Relaxed structures: Im-3m Nb(110) on Cmce BaB2Se6(001)

12 cells of Nb(110) on 2 of BaB2Se6(001), with [1-12] along [010]; the film is strained by −1.1% and −4.6% in the plane and +4.7% along its normal. The learned potential PET-MAD placed the film on the substrate, for up to three pairs of terminations. DFT then relaxed up to 6 Å on each side of the interface, with the rest of the substrate held and the rest of the film rigid, and the same atoms of each slab alone.

The interface (B16Ba8Nb60Se48), relaxed in r2SCAN+rVV10:
132
Lattice="-4.3375 6.3585 0 -9.3212 -6.3585 0 0 0 44.8" pbc="T T F"
Se -5.186 -2.417 7.117
Se -2.694 3.942 7.117
Se -8.896 -3.186 7.477
Se -9.944 0.757 7.482
Se -3.114 0.757 7.482
Se -6.405 3.172 7.477
B -5.754 -3.843 8.486
B -10.48 -2.409 8.484
B -3.65 -2.409 8.484
B -3.262 2.515 8.486
Ba -6.852 0.021 8.851
Ba -0.023 0.021 8.851
Se -7.522 -3.446 9.405
Se -10.211 -0.619 9.409
Se -3.382 -0.619 9.409
Se -5.031 2.913 9.405
Se -8.679 2.708 10.013
Se -1.85 2.708 10.013
Se -6.39 -0.644 12.243
Se -3.898 5.715 12.243
Se -8.173 -3.853 12.708
Se -9.581 -0.155 12.708
Se -2.752 -0.155 12.708
Se -5.681 2.506 12.708
B -8.262 -5.636 13.682
Ba -4.661 -3.179 13.682
B -7.888 -0.722 13.682
B -1.059 -0.723 13.682
B -5.77 0.723 13.682
Ba -2.169 3.179 13.682
Se -7.978 -2.506 14.656
Se -10.907 0.155 14.656
Se -4.077 0.155 14.656
Se -5.486 3.853 14.656
Se -7.269 0.644 15.12
Se -0.439 0.644 15.12
Se -5.1 -2.535 17.393
Se -2.608 3.823 17.393
Se -8.738 -3.025 17.857
Se -10.146 0.674 17.857
Se -3.317 0.673 17.857
Se -6.246 3.334 17.857
B -5.72 -3.902 18.831
B -10.431 -2.457 18.831
B -3.602 -2.457 18.831
Ba -6.829 0 18.831
Ba 0 0 18.831
B -3.228 2.457 18.831
Se -7.413 -3.334 19.805
Se -10.342 -0.673 19.805
Se -3.512 -0.673 19.805
Se -4.921 3.025 19.805
Se -8.559 2.535 20.27
Se -1.73 2.535 20.27
Se -4.236 0.758 22.957
Se -8.775 -2.902 23.122
Se -7.456 0.333 23.134
Se -0.61 0.407 23.095
Ba -2.928 3.983 23.113
Se -10.707 0.654 23.258
Se -6.323 3.82 23.263
Ba -5.334 -2.548 23.415
B -9.204 -4.433 24.133
B -1.721 -0.866 24.098
B -5.769 0.718 24.066
B -9.148 0.059 24.164
Se -9.41 -0.879 25.911
Se -2.326 -0.386 25.933
Se -5.636 0.741 26.029
Se -9.001 -4.473 26.145
Se -8.41 2.722 26.218
Se -3.022 3.292 26.2
Nb -3.707 1.011 27.847
Nb -8.364 -2.232 27.921
Nb -3.099 -1.713 27.985
Nb -11.298 -1.123 27.955
Nb -0.72 -0.024 27.96
Nb -9.031 0.555 28.015
Nb -10.681 -3.762 28.096
Nb -6.67 2.031 28.051
Nb -7.562 -4.919 28.245
Nb -5.533 -3.189 28.239
Nb -6.083 -0.677 28.164
Nb -4.515 3.73 28.219
Nb -9.89 -1.682 30.394
Nb -2.22 0.487 30.402
Nb -9.207 -4.311 30.486
Nb -6.932 -2.704 30.543
Nb -4.542 -1.138 30.498
Nb -12.879 -0.6 30.494
Nb -7.553 -0.037 30.465
Nb -10.517 0.976 30.542
Nb -5.203 1.522 30.454
Nb -8.232 2.587 30.484
Nb -2.912 3.103 30.463
Nb -5.935 4.186 30.505
Nb -7.721 -4.833 32.903
Nb -10.721 -3.773 32.903
Nb -5.391 -3.243 32.903
Nb -8.391 -2.183 32.903
Nb -3.061 -1.653 32.903
Nb -11.39 -1.124 32.903
Nb -6.06 -0.594 32.903
Nb -0.731 -0.064 32.903
Nb -9.06 0.466 32.903
Nb -3.73 0.996 32.903
Nb -6.729 2.056 32.903
Nb -4.399 3.645 32.903
Nb -9.222 -4.299 35.334
Nb -6.892 -2.709 35.334
Nb -9.891 -1.65 35.334
Nb -4.562 -1.12 35.334
Nb -12.891 -0.59 35.334
Nb -7.561 -0.06 35.334
Nb -2.232 0.47 35.334
Nb -10.561 1 35.334
Nb -5.231 1.53 35.334
Nb -8.23 2.59 35.334
Nb -2.901 3.119 35.334
Nb -5.9 4.179 35.334
Nb -7.725 -4.829 37.651
Nb -10.725 -3.769 37.651
Nb -5.395 -3.239 37.651
Nb -8.395 -2.179 37.651
Nb -3.065 -1.649 37.651
Nb -11.394 -1.119 37.651
Nb -6.064 -0.59 37.651
Nb -0.735 -0.06 37.651
Nb -9.063 0.47 37.651
Nb -3.734 1 37.651
Nb -6.733 2.06 37.651
Nb -4.403 3.65 37.651

The strained slab of Im-3m Nb(110) alone (Nb60), relaxed in r2SCAN+rVV10:
60
Lattice="-4.3375 6.3585 0 -9.3212 -6.3585 0 0 0 23.04" pbc="T T F"
Nb -7.754 -4.813 6.779
Nb -10.752 -3.753 6.78
Nb -5.422 -3.222 6.78
Nb -8.422 -2.163 6.78
Nb -3.092 -1.632 6.78
Nb -11.42 -1.1 6.78
Nb -6.092 -0.573 6.78
Nb -0.762 -0.043 6.78
Nb -9.091 0.488 6.78
Nb -3.761 1.018 6.78
Nb -6.76 2.077 6.78
Nb -4.431 3.667 6.78
Nb -9.25 -4.285 9.107
Nb -6.919 -2.695 9.107
Nb -9.919 -1.635 9.107
Nb -4.589 -1.105 9.107
Nb -12.918 -0.575 9.108
Nb -7.589 -0.046 9.107
Nb -2.259 0.485 9.107
Nb -10.588 1.015 9.108
Nb -5.258 1.545 9.107
Nb -8.257 2.604 9.107
Nb -2.928 3.134 9.107
Nb -5.927 4.194 9.108
Nb -7.747 -4.816 11.516
Nb -10.747 -3.756 11.516
Nb -5.417 -3.226 11.516
Nb -8.416 -2.166 11.516
Nb -3.087 -1.636 11.516
Nb -11.416 -1.107 11.516
Nb -6.086 -0.577 11.516
Nb -0.756 -0.047 11.516
Nb -9.085 0.483 11.516
Nb -3.756 1.013 11.516
Nb -6.755 2.073 11.516
Nb -4.425 3.662 11.516
Nb -9.248 -4.282 13.948
Nb -6.918 -2.692 13.948
Nb -9.917 -1.633 13.948
Nb -4.588 -1.103 13.948
Nb -12.917 -0.573 13.948
Nb -7.587 -0.043 13.948
Nb -2.257 0.487 13.948
Nb -10.586 1.017 13.948
Nb -5.257 1.547 13.948
Nb -8.256 2.607 13.948
Nb -2.926 3.136 13.948
Nb -5.926 4.196 13.948
Nb -7.751 -4.812 16.265
Nb -10.751 -3.752 16.265
Nb -5.421 -3.222 16.265
Nb -8.42 -2.162 16.265
Nb -3.091 -1.632 16.265
Nb -11.42 -1.102 16.265
Nb -6.09 -0.572 16.265
Nb -0.76 -0.043 16.265
Nb -9.089 0.487 16.265
Nb -3.76 1.017 16.265
Nb -6.759 2.077 16.265
Nb -4.429 3.667 16.265
